Relaxed crystal structures

Na3WN3 (Cc), relaxed in r2SCAN:
{"group": "Cc", "cell": {"a": 13.655, "b": 11.001, "c": 6.361, "beta": 117.06}, "sites": [["Na", "4a", 0, 0.0219, 0], ["Na", "4a", 0.0185, 0.4859, 0.4373], ["Na", "4a", 0.1322, 0.2894, 0.8983], ["Na", "4a", 0.2524, 0.0359, 0.9682], ["Na", "4a", 0.2607, 0.4822, 0.6758], ["Na", "4a", 0.3719, 0.2354, 0.3972], ["W", "4a", 0.1368, 0.2375, 0.3721], ["W", "4a", 0.3891, 0.2598, 0.9407], ["N", "4a", 0.1416, 0.392, 0.2753], ["N", "4a", 0.1748, 0.1337, 0.1984], ["N", "4a", 0.2423, 0.2225, 0.6985], ["N", "4a", 0.3806, 0.3892, 0.1085], ["N", "4a", 0.4372, 0.1301, 0.138], ["N", "4a", 0.4879, 0.3026, 0.8121]]}

Na3MoN3 (Cc), relaxed in r2SCAN:
{"group": "Cc", "cell": {"a": 13.651, "b": 10.923, "c": 6.331, "beta": 116.82}, "sites": [["Na", "4a", 0, 0.0166, 0], ["Na", "4a", 0.0179, 0.4788, 0.432], ["Na", "4a", 0.1467, 0.2359, 0.5335], ["Na", "4a", 0.2569, 0.4788, 0.259], ["Na", "4a", 0.2661, 0.036, 0.9712], ["Na", "4a", 0.3858, 0.2897, 0.0401], ["Mo", "4a", 0.1285, 0.2599, 0.9912], ["Mo", "4a", 0.381, 0.2377, 0.5653], ["N", "4a", 0.0292, 0.3037, 0.1198], ["N", "4a", 0.0817, 0.13, 0.7957], ["N", "4a", 0.1381, 0.389, 0.8252], ["N", "4a", 0.2746, 0.2226, 0.2387], ["N", "4a", 0.3441, 0.1342, 0.7401], ["N", "4a", 0.3769, 0.3924, 0.6617]]}
